Relaxed point defects in Cd2GeSiP4 (I-4)

Each is one defect in a periodic cell, named by the atoms that it adds and removes. Nearby atoms may have rearranged, and its site needn't be the most stable one. Unless it was free, the lattice is the bulk crystal's, which may come from another functional.

One interstitial P atom (Cd12Ge6P25Si6, charge +2, atomic moments summing to 0.5 μB), loosely relaxed in r2SCAN:
49
Lattice="2.8639 -8.5918 -5.3235 2.8639 8.5918 -5.3235 8.5918 -2.8639 5.3235" pbc="T T T"
Cd 5.704 -0.118 -10.54
Cd 5.697 2.877 -7.994
Cd 6.867 -2.756 -7.91
P 3.944 -4.509 -6.692
P 4.237 1.235 -6.66
P 7.421 -0.928 -6.491
Ge 5.694 -5.663 -5.409
Ge 5.666 0.043 -5.286
Ge 11.435 0.006 -5.329
Cd 8.659 -2.874 -5.23
P 4.715 4.057 -4.173
P 4.486 -7.139 -4.018
P 6.898 -4.226 -4.026
P 4.478 -1.458 -3.982
P 6.969 1.434 -3.958
P 10.296 -1.485 -3.93
P 12.51 -4.385 -3.84
Si 5.788 -8.446 -2.71
Cd 8.589 -5.662 -2.72
Si 5.706 -2.85 -2.719
Cd 8.59 -0.064 -2.662
Cd 2.778 -0.021 -2.678
Si 5.778 2.789 -2.67
Si 11.401 2.86 -2.686
Cd 8.529 5.721 -2.689
Si 11.404 -2.845 -2.545
P 4.244 1.692 -1.451
P 7.198 -7.316 -1.398
P 4.361 -4.08 -1.429
P 1.348 -1.69 -1.359
P 7.056 -1.647 -1.383
P 10.007 1.657 -1.409
P 7.065 4.07 -1.383
P 9.985 -9.91 -1.283
P 9.958 -4.025 -1.346
Ge 2.924 -2.853 -0.106
Cd 5.606 0.003 -0.082
Ge 8.468 2.789 -0.062
Cd 5.725 -5.741 -0.026
Ge 8.481 -2.85 0.006
Cd 11.318 0.001 0.004
Cd 11.305 -5.62 0.084
P 7.249 1.344 1.329
P 9.75 -7.132 1.384
P 7.321 -4.336 1.366
P 4.025 -1.378 1.36
P 9.703 -1.414 1.372
P 10.316 2.17 2.088
Si 8.383 -0.119 2.636

One interstitial P atom (Cd12Ge6P25Si6, charge +4, atomic moments summing to 0.5 μB), relaxed in r2SCAN:
49
Lattice="2.8639 -8.5918 -5.3235 2.8639 8.5918 -5.3235 8.5918 -2.8639 5.3235" pbc="T T T"
Cd 5.722 -2.87 -8.027
Si 8.436 -0.013 -8.046
Cd 5.719 2.828 -7.985
P 4.29 -4.486 -6.663
P 7.143 -1.214 -6.706
P 4.261 1.224 -6.681
Ge 5.737 -5.726 -5.352
Cd 2.902 -2.876 -5.269
Cd 8.551 -2.825 -5.344
Ge 5.713 0.011 -5.347
Cd 2.898 2.905 -5.338
Cd 2.864 8.395 -5.251
Ge 11.418 -0.01 -5.074
P 4.456 -7.189 -4.051
P 6.916 -4.255 -3.998
P 4.548 -1.447 -3.96
P 6.969 1.458 -4.009
P 4.562 4.308 -3.978
P 12.571 -4.295 -3.921
P 10.174 -1.511 -3.885
P 8.571 -8.596 -2.762
Si 5.74 -2.859 -2.708
Cd 2.878 -0.004 -2.706
Si 5.75 2.863 -2.74
Cd 8.606 5.487 -2.65
Cd 8.605 -5.464 -2.626
Si 11.443 -2.848 -2.609
Cd 8.561 0.032 -2.641
Si 11.455 2.843 -2.601
P 9.975 -9.694 -1.384
P 7.166 -7.506 -1.426
P 4.362 -4.086 -1.441
P 1.446 -1.658 -1.387
P 7.172 -1.723 -1.39
P 4.313 1.709 -1.446
P 10.125 -4.048 -1.263
P 10.024 1.655 -1.338
P 7.037 4.051 -1.334
Cd 5.727 -0.002 -0.349
Ge 2.896 -2.935 -0.094
Ge 8.641 -2.832 0.032
Ge 8.551 2.905 -0.048
Cd 5.705 -5.599 0.069
P 9.815 -7.095 1.425
P 7.471 -4.352 1.352
P 9.847 -1.36 1.365
P 4.133 -1.342 1.421
P 7.305 1.338 1.475
Si 8.714 0.011 2.675

One interstitial P atom (Cd12Ge6P25Si6, charge -4, atomic moments summing to 0.4 μB), loosely relaxed in r2SCAN:
49
Lattice="2.8639 -8.5918 -5.3235 2.8639 8.5918 -5.3235 8.5918 -2.8639 5.3235" pbc="T T T"
Cd 5.922 -2.679 -7.936
Si 8.644 0.004 -7.891
P 4.1 -4.377 -7.129
P 4.281 1.255 -6.579
P 7.352 -1.217 -6.513
Ge 5.518 -5.599 -5.436
Cd 2.937 -2.844 -5.425
Ge 5.795 0.048 -5.298
Cd 8.804 -2.966 -5.177
Cd 3.231 8.363 -5.162
Cd 8.478 3.02 -5.109
P 12.834 -4.257 -3.971
P 6.867 -4.195 -4.016
P 4.502 -1.397 -3.99
P 4.517 4.356 -4.021
P 4.628 -7.19 -3.878
P 10.452 -1.47 -3.947
P 6.886 1.511 -3.841
P 11.247 -5.988 -3.463
P 9.62 -7.561 -3.052
Cd 2.859 0.198 -2.767
Si 11.719 -2.861 -2.737
Si 5.754 -2.776 -2.702
Cd 8.732 -0.029 -2.741
Si 5.644 2.972 -2.672
Cd 2.904 -5.751 -2.647
Cd 7.988 -5.634 -2.301
P 10.247 -4.394 -1.907
P 1.575 -1.665 -1.495
P 10.167 1.731 -1.507
P 7.155 4.049 -1.451
P 4.398 -4.026 -1.38
P 7.172 -1.638 -1.389
P 4.278 1.786 -1.349
P 10.267 -10.184 -1.09
P 6.855 -7.448 -0.994
Ge 8.05 2.105 -0.415
Ge 8.839 -2.932 -0.239
Ge 8.741 -8.637 -0.138
Ge 2.969 -2.801 -0.018
Cd 11.387 0.115 0.003
Cd 5.913 0.231 -0.046
P 9.935 -7.132 1.278
P 7.551 -4.287 1.27
P 9.688 -1.315 1.276
P 4.187 -1.317 1.365
Si 8.713 -5.736 2.537
Cd 5.849 -2.878 2.641
Si 8.427 -0.266 2.811

One interstitial Cd atom (Cd13Ge6P24Si6, charge +2), loosely relaxed in r2SCAN:
49
Lattice="2.8639 -8.5918 -5.3235 2.8639 8.5918 -5.3235 8.5918 -2.8639 5.3235" pbc="T T T"
Cd 5.737 -0.013 -10.631
Cd 5.726 -2.877 -8.014
Cd 5.714 2.88 -7.972
P 4.203 -4.469 -6.713
P 7.172 -1.199 -6.75
P 4.265 1.193 -6.697
Ge 5.581 -5.7 -5.352
Cd 8.596 -2.73 -5.353
Ge 5.73 -0.012 -5.36
Cd 2.868 -2.855 -5.268
Ge 11.458 -0.004 -5.297
Cd 2.876 2.825 -5.325
Cd 8.59 -5.738 -5.069
P 4.491 -7.189 -3.954
P 12.672 -4.253 -3.956
P 6.851 -4.228 -3.971
P 4.557 -1.468 -3.961
P 6.935 1.444 -4.001
P 4.51 4.271 -4.004
P 10.261 -1.469 -3.944
Si 5.721 2.857 -2.794
Si 5.716 -8.581 -2.69
Si 11.462 -2.868 -2.669
Cd 2.804 -0.104 -2.733
Cd 8.602 0.021 -2.685
Si 5.716 -2.823 -2.61
Cd 8.584 -5.707 -2.295
P 4.25 1.678 -1.458
P 7.191 4.048 -1.457
P 4.338 -4.062 -1.361
P 1.377 -1.666 -1.355
P 7.178 -1.661 -1.384
P 10.121 1.615 -1.401
P 10.063 -9.797 -1.319
P 7.084 -7.435 -1.314
P 10.105 -4.017 -1.291
Cd 5.725 -5.709 0.014
Ge 2.858 -2.866 -0.029
Ge 8.592 -2.845 0.04
Cd 5.722 -0.128 -0.027
Ge 8.737 2.839 -0.041
P 7.469 1.367 1.344
P 9.798 -7.119 1.364
P 7.385 -4.33 1.372
P 4.038 -1.398 1.356
P 9.795 -1.376 1.392
Si 8.606 -5.73 2.647
Cd 5.785 -2.758 2.599
Si 8.586 -0.038 2.716

One interstitial Si atom (Cd12Ge6P24Si7, charge +4), relaxed in r2SCAN:
49
Lattice="2.8639 -8.5918 -5.3235 2.8639 8.5918 -5.3235 8.5918 -2.8639 5.3235" pbc="T T T"
Cd 6.057 -2.875 -8.085
P 4.262 -4.53 -6.886
P 7.239 -1.162 -6.716
P 4.287 1.199 -6.724
Cd 8.668 -2.826 -5.411
Ge 5.744 0.003 -5.37
Cd 8.593 2.803 -5.356
Ge 5.807 -5.688 -5.27
Cd 2.942 -2.906 -5.008
P 4.587 4.156 -4.09
P 4.561 -7.148 -3.952
P 6.962 -4.13 -4.045
P 10.263 -1.441 -4.028
P 6.953 1.423 -3.988
P 12.589 -4.371 -3.933
P 4.598 -1.427 -3.934
Si 5.768 -8.599 -2.721
Cd 8.348 -5.727 -2.725
Si 11.48 -2.762 -2.738
Cd 8.591 -0.032 -2.72
Si 5.751 2.821 -2.732
Cd 2.892 -5.723 -2.646
Si 5.772 -2.849 -2.637
Cd 2.891 -0.053 -2.61
Si 11.488 -5.766 -2.504
P 10.122 -4.142 -1.539
P 10.087 -9.911 -1.356
P 7.148 -7.443 -1.381
P 4.398 -4.091 -1.395
P 1.433 -1.747 -1.372
P 10.105 1.576 -1.435
P 4.311 1.711 -1.388
P 7.108 4.051 -1.437
P 7.215 -1.684 -1.339
Ge 8.613 2.82 -0.235
Ge 8.643 -8.624 -0.062
Cd 5.621 -0.052 -0.094
Cd 0.21 0 -0.073
Ge 2.935 -2.92 -0.043
Cd 11.445 -0.058 -0.037
Ge 8.542 -2.964 0.073
P 9.801 -7.185 1.346
P 9.87 -1.523 1.317
P 7.375 -4.434 1.362
P 4.088 -1.438 1.353
P 7.522 1.406 1.407
Si 8.623 -5.78 2.637
Cd 5.748 -2.897 2.613
Si 8.623 -0.218 2.612

One interstitial Si atom (Cd12Ge6P24Si7, charge +3, atomic moments summing to 0.5 μB), relaxed in r2SCAN:
49
Lattice="2.8639 -8.5918 -5.3235 2.8639 8.5918 -5.3235 8.5918 -2.8639 5.3235" pbc="T T T"
Cd 5.985 -2.893 -8.058
P 4.225 -4.506 -6.805
P 7.236 -1.192 -6.713
P 4.295 1.193 -6.716
Cd 8.65 -2.859 -5.383
Ge 5.753 -0.011 -5.367
Ge 5.796 -5.718 -5.305
Cd 8.612 2.817 -5.344
Cd 2.923 -2.896 -5.015
P 4.577 4.177 -4.069
P 4.563 -7.178 -3.965
P 12.622 -4.326 -4.001
P 6.962 -4.187 -4.018
P 10.261 -1.469 -4.01
P 6.96 1.429 -3.997
P 4.596 -1.433 -3.932
Si 5.762 -8.611 -2.708
Cd 8.403 -5.743 -2.694
Si 5.77 -2.858 -2.65
Si 11.485 -2.791 -2.715
Cd 8.594 -0.033 -2.722
Si 5.749 2.817 -2.734
Si 11.49 -5.753 -2.572
Cd 2.913 -5.739 -2.648
Cd 2.888 -0.032 -2.636
P 10.163 -4.162 -1.457
P 7.111 4.057 -1.453
P 10.087 -9.886 -1.36
P 7.145 -7.45 -1.368
P 4.398 -4.092 -1.388
P 1.441 -1.736 -1.393
P 10.113 1.585 -1.447
P 4.331 1.687 -1.395
P 7.186 -1.668 -1.35
Ge 8.617 2.825 -0.244
Cd 0.177 -0.015 -0.075
Cd 5.643 -0.042 -0.089
Ge 8.635 -8.632 -0.041
Ge 2.926 -2.91 -0.046
Ge 8.557 -2.925 0.026
Cd 11.454 -0.054 -0.031
P 9.85 -1.49 1.322
P 4.086 -1.429 1.344
P 7.485 1.389 1.35
P 9.805 -7.197 1.369
P 7.394 -4.399 1.35
Si 8.625 -5.768 2.623
Cd 5.755 -2.882 2.609
Si 8.62 -0.169 2.623

One interstitial Ge atom (Cd12Ge7P24Si6, charge +4), loosely relaxed in r2SCAN:
49
Lattice="2.8639 -8.5918 -5.3235 2.8639 8.5918 -5.3235 8.5918 -2.8639 5.3235" pbc="T T T"
Cd 5.722 -2.869 -8.033
Si 8.414 -0.027 -8.006
Cd 5.708 2.827 -8.005
P 7.113 -1.225 -6.678
P 4.256 1.229 -6.684
P 4.321 -4.466 -6.624
Ge 5.749 -5.727 -5.318
Cd 8.545 -2.823 -5.328
Ge 5.699 0.023 -5.332
Cd 2.885 2.904 -5.333
Cd 2.858 8.397 -5.26
Cd 2.914 -2.857 -5.248
Ge 11.43 -0.021 -5.125
P 4.459 -7.202 -4.042
P 6.928 -4.256 -3.97
P 6.974 1.468 -4.015
P 4.561 4.307 -3.982
P 12.572 -4.305 -3.927
P 10.192 -1.509 -3.907
P 4.547 -1.428 -3.929
Ge 8.589 -8.626 -2.907
Si 5.74 -2.853 -2.697
Cd 2.858 0.004 -2.679
Cd 8.564 0.019 -2.662
Si 5.752 2.862 -2.739
Cd 8.581 5.464 -2.656
Cd 8.63 -5.447 -2.6
Si 11.444 -2.846 -2.618
Si 11.451 2.839 -2.626
P 4.36 -4.102 -1.458
P 10.026 -9.722 -1.376
P 7.15 -7.501 -1.437
P 1.425 -1.669 -1.394
P 7.176 -1.72 -1.376
P 4.308 1.714 -1.431
P 10.027 1.65 -1.361
P 7.024 4.048 -1.323
P 10.136 -4.02 -1.24
Cd 5.722 -0.001 -0.377
Ge 2.88 -2.955 -0.133
Ge 8.565 2.901 -0.078
Cd 5.718 -5.607 0.041
Ge 8.642 -2.817 0.053
P 7.46 -4.347 1.348
P 9.801 -7.096 1.393
P 4.021 -1.436 1.441
P 9.841 -1.345 1.387
P 7.405 1.439 1.512
Si 8.74 0.037 2.724

One interstitial Ge atom (Cd12Ge7P24Si6, charge +2), loosely relaxed in r2SCAN:
49
Lattice="2.8639 -8.5918 -5.3235 2.8639 8.5918 -5.3235 8.5918 -2.8639 5.3235" pbc="T T T"
Cd 5.722 -0.026 -10.629
Cd 5.899 -2.593 -7.697
P 4.465 1.035 -6.863
P 4.22 -4.552 -6.658
P 7.398 -1.106 -6.501
Cd 3.06 2.575 -5.647
Ge 5.732 -5.749 -5.308
Cd 2.856 -2.836 -5.297
Ge 5.784 -0.003 -5.255
Ge 11.435 -0.008 -5.317
Cd 8.64 -2.922 -5.178
P 4.508 -7.202 -3.968
P 12.635 -4.335 -3.991
P 4.523 -1.458 -3.954
P 4.412 4.247 -4
P 6.886 -4.263 -3.927
P 10.289 -1.475 -3.904
P 6.913 1.536 -3.934
Si 5.758 -8.543 -2.666
Cd 2.909 -5.652 -2.73
Si 11.463 -2.929 -2.674
Cd 2.865 0.017 -2.672
Cd 8.558 -0.009 -2.671
Si 5.642 2.856 -2.658
Cd 8.587 -5.702 -2.648
Si 5.692 -2.86 -2.641
P 7.152 -7.365 -1.363
P 10.064 -4.067 -1.356
P 7.109 -1.658 -1.373
P 1.365 -1.631 -1.409
P 10.057 1.662 -1.394
P 7.035 4.128 -1.434
P 10.001 -9.854 -1.333
P 4.298 -4.055 -1.334
P 4.316 1.644 -1.34
Ge 8.461 2.894 -0.107
Cd 5.728 -5.717 -0.016
Ge 8.579 -2.857 -0.035
Ge 2.797 -2.823 -0.041
Cd 5.702 -0.044 0.001
P 9.781 -7.118 1.343
P 7.378 -4.311 1.346
P 9.79 -1.365 1.348
Ge 10.354 1.417 1.312
P 4.005 -1.4 1.357
P 7.342 1.389 1.36
Si 8.59 -5.711 2.611
Cd 5.695 -2.849 2.595
Si 8.498 -0.054 2.708

One interstitial Ge atom (Cd12Ge7P24Si6, charge +3, atomic moments summing to 0.5 μB), relaxed in r2SCAN:
49
Lattice="2.8639 -8.5918 -5.3235 2.8639 8.5918 -5.3235 8.5918 -2.8639 5.3235" pbc="T T T"
Cd 5.725 -2.869 -8.023
Si 8.444 -0.02 -8.01
Cd 5.718 2.838 -7.987
P 7.137 -1.225 -6.684
P 4.262 1.218 -6.684
P 4.306 -4.482 -6.65
Ge 5.74 -5.728 -5.327
Cd 2.9 -2.869 -5.27
Cd 8.559 -2.836 -5.325
Ge 5.709 0.011 -5.332
Cd 2.879 2.886 -5.343
Cd 2.873 8.447 -5.266
Ge 11.435 -0.012 -5.132
P 4.472 -7.191 -4.017
P 6.923 -4.259 -3.973
P 6.95 1.469 -3.992
P 4.535 4.278 -3.98
P 12.606 -4.278 -3.933
P 4.546 -1.451 -3.945
P 10.201 -1.504 -3.901
Ge 8.583 -8.599 -2.852
Si 5.732 -2.867 -2.689
Cd 2.866 -0.009 -2.688
Cd 8.572 0.027 -2.66
Si 5.735 2.866 -2.719
Cd 8.584 5.539 -2.658
Cd 8.615 -5.515 -2.618
Si 11.453 -2.855 -2.624
Si 11.45 2.852 -2.633
P 7.099 -7.456 -1.36
P 4.345 -4.088 -1.419
P 1.419 -1.662 -1.386
P 7.172 -1.715 -1.395
P 4.3 1.704 -1.43
P 10.038 1.66 -1.361
P 10.067 -9.74 -1.336
P 10.121 -4.045 -1.274
P 7.052 4.058 -1.337
Cd 5.722 -0.005 -0.354
Ge 2.856 -2.937 -0.089
Ge 8.587 2.911 -0.055
Ge 8.629 -2.838 0.029
Cd 5.704 -5.628 0.053
P 9.81 -7.098 1.409
P 7.441 -4.337 1.354
P 4.032 -1.395 1.371
P 9.84 -1.373 1.368
P 7.415 1.405 1.425
Si 8.724 0.021 2.686

One interstitial Ge atom (Cd12Ge7P24Si6, charge +1, atomic moments summing to 0.5 μB), loosely relaxed in r2SCAN:
49
Lattice="2.8639 -8.5918 -5.3235 2.8639 8.5918 -5.3235 8.5918 -2.8639 5.3235" pbc="T T T"
Cd 6.758 -2.665 -7.941
P 4.253 1.228 -6.694
P 3.914 -4.669 -6.52
P 7.48 -0.942 -6.453
Ge 5.699 -5.74 -5.378
Ge 5.688 0.048 -5.321
Ge 11.449 -0.028 -5.343
Cd 8.685 -2.913 -5.235
Cd 2.85 8.465 -5.24
P 4.702 4.126 -4.175
P 4.523 -7.205 -3.987
P 6.909 -4.261 -4.035
P 4.523 -1.461 -3.992
P 6.954 1.448 -3.978
P 10.277 -1.465 -3.923
P 12.567 -4.37 -3.844
Si 5.831 -8.493 -2.696
Cd 2.861 -5.73 -2.696
Cd 8.614 -5.67 -2.722
Si 5.738 -2.87 -2.733
Cd 2.798 -0.024 -2.717
Cd 8.568 -0.032 -2.687
Si 5.757 2.818 -2.707
Si 11.406 2.838 -2.697
Cd 8.511 5.676 -2.737
Si 11.433 -2.856 -2.614
P 4.376 -4.086 -1.453
P 4.261 1.675 -1.468
P 7.226 -7.327 -1.401
P 10.007 -4.038 -1.369
P 1.365 -1.689 -1.394
P 7.085 -1.661 -1.406
P 10.002 1.659 -1.418
P 7.069 4.054 -1.403
P 9.953 -9.983 -1.315
Ge 2.942 -2.852 -0.133
Cd 5.656 0.007 -0.111
Cd 11.348 -0.014 -0.056
Cd 5.728 -5.754 -0.045
Ge 8.514 -2.871 -0.023
Ge 8.499 2.822 -0.045
Cd 11.35 -5.632 0.077
P 7.349 -4.355 1.337
P 4.06 -1.382 1.316
P 9.709 -1.422 1.344
P 7.283 1.333 1.337
P 9.757 -7.145 1.366
Ge 10.316 1.906 2.039
Si 8.392 -0.153 2.668

P in place of one Cd atom (Cd11Ge6P25Si6, charge +3), relaxed in r2SCAN:
48
Lattice="2.8639 -8.5918 -5.3235 2.8639 8.5918 -5.3235 8.5918 -2.8639 5.3235" pbc="T T T"
Cd 5.782 -2.859 -7.971
Si 8.541 -0.11 -7.962
Cd 5.665 2.891 -7.983
P 4.246 -4.503 -6.721
P 4.292 1.223 -6.665
P 7.183 -1.254 -6.602
Ge 5.689 -5.742 -5.42
P 2.866 -8.587 -5.323
Cd 8.542 -2.976 -5.256
Ge 5.709 -0.006 -5.292
Cd 2.899 2.889 -5.336
Cd 8.56 2.863 -5.348
Ge 11.409 -0.016 -5.238
Ge 5.722 5.766 -5.237
P 4.337 -7.325 -4.065
P 12.846 -4.137 -4.07
P 4.48 -1.476 -3.953
P 6.931 1.47 -3.967
P 6.813 -4.368 -3.901
P 10.213 -1.501 -3.948
P 4.523 4.264 -3.942
Cd 8.595 -5.736 -2.669
Si 5.68 -2.861 -2.663
Si 11.519 -2.782 -2.678
Cd 8.555 -0.004 -2.672
Cd 2.892 0.054 -2.678
Si 5.742 2.858 -2.668
Cd 8.601 5.674 -2.658
P 10.123 -4.081 -1.458
P 7.13 -7.43 -1.408
P 4.241 -4.017 -1.377
P 7.116 -1.678 -1.384
P 4.357 1.649 -1.355
P 10.084 1.639 -1.408
P 10.195 -9.948 -1.251
P 1.27 -1.471 -1.263
P 7.128 4.055 -1.34
Ge 8.64 -2.863 -0.086
Ge 8.65 2.839 -0.074
Cd 11.446 -5.714 -0.02
Cd 5.802 0.03 0.005
P 7.377 -4.297 1.273
P 9.847 -1.416 1.296
P 9.786 -7.066 1.373
P 4.119 -1.37 1.393
P 7.461 1.418 1.415
Si 8.503 -5.664 2.63
Si 8.697 -0.057 2.625

P in place of one Cd atom (Cd11Ge6P25Si6, charge +1), loosely relaxed in r2SCAN:
48
Lattice="2.8639 -8.5918 -5.3235 2.8639 8.5918 -5.3235 8.5918 -2.8639 5.3235" pbc="T T T"
Cd 5.704 -2.867 -7.91
P 4.452 1.411 -6.834
P 7.262 -1.228 -6.684
P 4.245 -4.556 -6.628
Ge 5.84 0.067 -5.383
Ge 5.617 5.656 -5.372
Ge 5.717 -5.781 -5.273
Cd 8.612 -2.879 -5.286
Cd 2.941 -8.54 -5.206
P 4.513 -1.42 -4.065
P 6.944 -4.295 -3.964
P 10.258 -1.437 -3.953
P 12.684 -4.258 -3.943
P 6.946 1.503 -3.931
P 4.469 4.247 -3.92
P 4.607 -7.234 -3.743
P 2.839 -5.698 -2.911
Si 5.658 -2.909 -2.804
Si 5.874 -8.712 -2.657
Si 11.527 -2.79 -2.726
Cd 2.842 -0.007 -2.706
Cd 8.659 -5.688 -2.625
Cd 8.545 -0.023 -2.642
Si 5.698 2.864 -2.634
Si 11.336 2.945 -2.634
Cd 8.608 5.711 -2.64
P 4.117 -4.247 -1.566
P 7.205 -7.423 -1.352
P 7.014 -1.747 -1.406
P 1.347 -1.615 -1.358
P 4.3 1.625 -1.359
P 10.104 -9.821 -1.315
P 10.157 -3.965 -1.346
P 10.002 1.684 -1.349
P 7.113 4.059 -1.339
Cd 5.68 -5.773 -0.1
Cd 11.407 -5.755 0.024
Ge 8.566 -2.849 -0.038
Cd 5.744 -0.003 -0.011
Cd 11.464 0.034 -0.045
Ge 8.564 2.864 0.039
Ge 8.66 -8.577 0.057
P 7.32 -4.328 1.285
P 4.121 -1.508 1.283
P 9.788 -1.384 1.314
P 7.38 1.379 1.394
P 9.775 -7.063 1.55
Si 8.604 -0.017 2.676

Cd in place of one P atom (Cd13Ge6P23Si6, charge +1), relaxed in r2SCAN:
48
Lattice="2.8639 -8.5918 -5.3235 2.8639 8.5918 -5.3235 8.5918 -2.8639 5.3235" pbc="T T T"
Cd 5.64 -3.035 -8.099
Si 8.548 -0.091 -8.022
Cd 5.648 2.799 -7.951
P 7.17 -1.422 -6.881
P 4.201 1.105 -6.681
P 4.204 -4.544 -6.646
Ge 5.777 -0.196 -5.53
Ge 5.656 -5.752 -5.276
Ge 11.45 -0.032 -5.288
Cd 2.864 2.804 -5.299
Ge 5.718 5.717 -5.302
Cd 8.45 -2.786 -5.192
P 4.517 -1.49 -4
P 4.575 4.18 -3.979
P 4.474 -7.237 -3.919
P 6.88 -4.303 -3.909
P 12.653 -4.276 -3.927
P 10.245 -1.503 -3.944
Cd 6.816 1.429 -3.918
Si 5.676 -2.883 -2.682
Si 11.407 -2.922 -2.65
Cd 2.921 0.027 -2.681
Cd 8.539 -5.78 -2.629
Cd 8.551 5.763 -2.612
Cd 8.832 -0.134 -2.402
Si 5.754 3.078 -2.396
P 4.287 -4.099 -1.357
P 1.431 -1.656 -1.371
P 7.065 -1.653 -1.367
P 10.05 -9.809 -1.326
P 7.07 -7.507 -1.339
P 9.99 -4.095 -1.343
P 4.317 1.738 -1.322
P 10.062 1.734 -1.295
P 7.123 4.257 -1.144
Cd 5.992 -5.572 -0.205
Cd 11.4 -5.739 0.031
Ge 8.57 -2.837 0.022
Cd 5.695 0.039 -0.01
Cd 11.448 5.687 0.01
Ge 8.547 2.898 0.07
P 4.087 -1.404 1.336
P 9.759 -7.137 1.397
P 7.371 -4.282 1.434
P 9.774 -1.387 1.405
P 7.353 1.383 1.387
Si 8.599 -5.713 2.677
Si 8.554 -0.009 2.694

Cd in place of one P atom (Cd13Ge6P23Si6, charge +3), relaxed in r2SCAN:
48
Lattice="2.8639 -8.5918 -5.3235 2.8639 8.5918 -5.3235 8.5918 -2.8639 5.3235" pbc="T T T"
Cd 5.638 -2.957 -8.06
P 7.248 -1.348 -6.816
P 4.246 -4.534 -6.663
P 4.275 1.159 -6.72
Ge 5.678 -0.269 -5.542
Ge 5.675 -5.73 -5.28
Cd 8.545 -2.835 -5.218
P 4.493 -7.218 -3.955
P 12.672 -4.261 -3.984
P 4.518 -1.487 -3.982
P 10.299 -1.519 -3.99
P 4.557 4.234 -4.028
P 6.925 -4.297 -3.938
Cd 6.907 1.48 -3.932
Si 5.72 -8.614 -2.714
Cd 2.848 -5.734 -2.681
Si 5.725 -2.883 -2.686
Cd 2.861 0.027 -2.714
Cd 8.579 -5.757 -2.634
Si 11.45 -2.926 -2.649
Cd 8.871 -0.186 -2.442
Si 5.553 3.183 -2.368
P 10.083 -9.798 -1.351
P 7.108 -7.479 -1.352
P 4.318 -4.085 -1.369
P 10.021 -4.069 -1.354
P 1.427 -1.65 -1.391
P 7.086 -1.632 -1.385
P 4.305 1.689 -1.351
P 10.061 1.717 -1.36
P 7.173 4.154 -1.29
Cd 6.039 -5.548 -0.236
Ge 8.628 -8.612 0.004
Cd 11.392 -5.743 -0.01
Ge 2.889 -2.821 -0.018
Ge 8.59 -2.819 -0.001
Cd 0.018 -0.022 -0.026
Cd 5.725 0.034 -0.007
Cd 11.449 -0.049 -0.022
Ge 8.576 2.847 0.063
P 4.094 -1.377 1.336
P 9.776 -7.133 1.376
P 7.394 -4.262 1.414
P 9.79 -1.365 1.365
P 7.359 1.388 1.383
Si 8.611 -5.709 2.645
Cd 5.725 -2.788 2.669
Si 8.58 0.005 2.67

Cd in place of one P atom (Cd13Ge6P23Si6, charge -1), loosely relaxed in r2SCAN:
48
Lattice="2.8639 -8.5918 -5.3235 2.8639 8.5918 -5.3235 8.5918 -2.8639 5.3235" pbc="T T T"
Cd 5.681 -2.956 -8.075
Si 8.573 -0.066 -8.009
Cd 5.687 2.872 -7.872
P 7.147 -1.313 -6.819
P 4.199 -4.517 -6.672
P 4.191 1.119 -6.722
Ge 5.696 -0.106 -5.424
Cd 8.46 -2.793 -5.269
Cd 2.936 2.849 -5.329
Ge 5.763 5.673 -5.3
Ge 5.594 -5.731 -5.233
P 12.663 -4.264 -3.968
P 4.455 -1.544 -3.99
P 10.262 -1.497 -4.031
P 4.441 -7.222 -3.87
P 6.856 -4.258 -3.932
Cd 6.882 1.496 -3.929
P 4.558 4.224 -3.948
Cd 8.585 -5.706 -2.736
Si 11.424 -2.877 -2.723
Cd 2.937 0.043 -2.68
Cd 8.886 0.116 -2.718
Cd 8.56 5.7 -2.662
Si 5.676 -2.869 -2.648
Si 5.663 2.945 -2.414
P 7.214 -7.477 -1.487
P 7.149 -1.55 -1.495
P 10.107 -9.844 -1.389
P 10.015 -4.046 -1.407
P 1.489 -1.676 -1.385
P 10.153 1.758 -1.298
P 4.426 -4.157 -1.24
P 4.227 1.741 -1.242
P 7.087 4.188 -1.214
Ge 8.63 -8.639 -0.05
Ge 8.598 -2.766 -0.059
Cd 11.363 -5.736 -0.011
Cd 0.047 -0.054 -0.01
Cd 5.72 0.022 -0.046
Ge 8.586 2.902 0.004
Cd 6.006 -5.902 0.084
P 7.446 -4.252 1.343
P 4.087 -1.403 1.329
P 9.831 -1.358 1.347
P 7.398 1.394 1.331
P 9.775 -7.152 1.379
Si 8.636 -5.674 2.641
Si 8.593 -0.004 2.638

Cd in place of one P atom (Cd13Ge6P23Si6, charge -2, atomic moments summing to 0.4 μB), loosely relaxed in r2SCAN:
48
Lattice="2.8639 -8.5918 -5.3235 2.8639 8.5918 -5.3235 8.5918 -2.8639 5.3235" pbc="T T T"
Cd 5.658 -2.917 -8.057
Si 8.59 -0.065 -8.008
Cd 5.716 2.869 -7.857
P 7.156 -1.301 -6.814
P 4.186 -4.508 -6.674
P 4.21 1.111 -6.733
Ge 5.719 -0.084 -5.409
Ge 5.603 -5.723 -5.253
Cd 8.468 -2.79 -5.263
Cd 2.963 2.814 -5.305
Ge 5.772 5.678 -5.298
Cd 8.812 2.712 -5.205
P 12.653 -4.266 -3.988
P 4.442 -1.53 -4.028
P 10.271 -1.504 -4.023
P 4.46 -7.225 -3.879
P 6.843 -4.239 -3.934
Cd 6.902 1.455 -3.88
P 4.519 4.285 -3.937
Cd 8.568 -5.699 -2.731
Si 11.427 -2.881 -2.728
Si 5.667 -2.826 -2.662
Cd 2.932 0.047 -2.688
Cd 8.846 0.087 -2.73
Cd 8.577 5.678 -2.667
Si 5.67 2.982 -2.485
P 7.196 -7.458 -1.461
P 7.16 -1.539 -1.503
P 10.11 -9.844 -1.393
P 10.015 -4.046 -1.417
P 1.495 -1.681 -1.381
P 4.443 -4.13 -1.254
P 10.155 1.692 -1.268
P 4.243 1.772 -1.281
P 7.083 4.184 -1.222
Cd 5.727 0.046 -0.089
Ge 8.628 -8.641 -0.046
Cd 11.337 -5.733 -0.006
Ge 8.561 -2.804 -0.048
Cd 0.054 -0.055 -0.011
Ge 8.589 2.88 -0.014
P 4.113 -1.394 1.323
P 9.816 -1.371 1.339
P 7.391 1.397 1.335
P 9.782 -7.171 1.395
P 7.471 -4.31 1.387
Si 8.596 -0.005 2.63
Si 8.629 -5.723 2.688
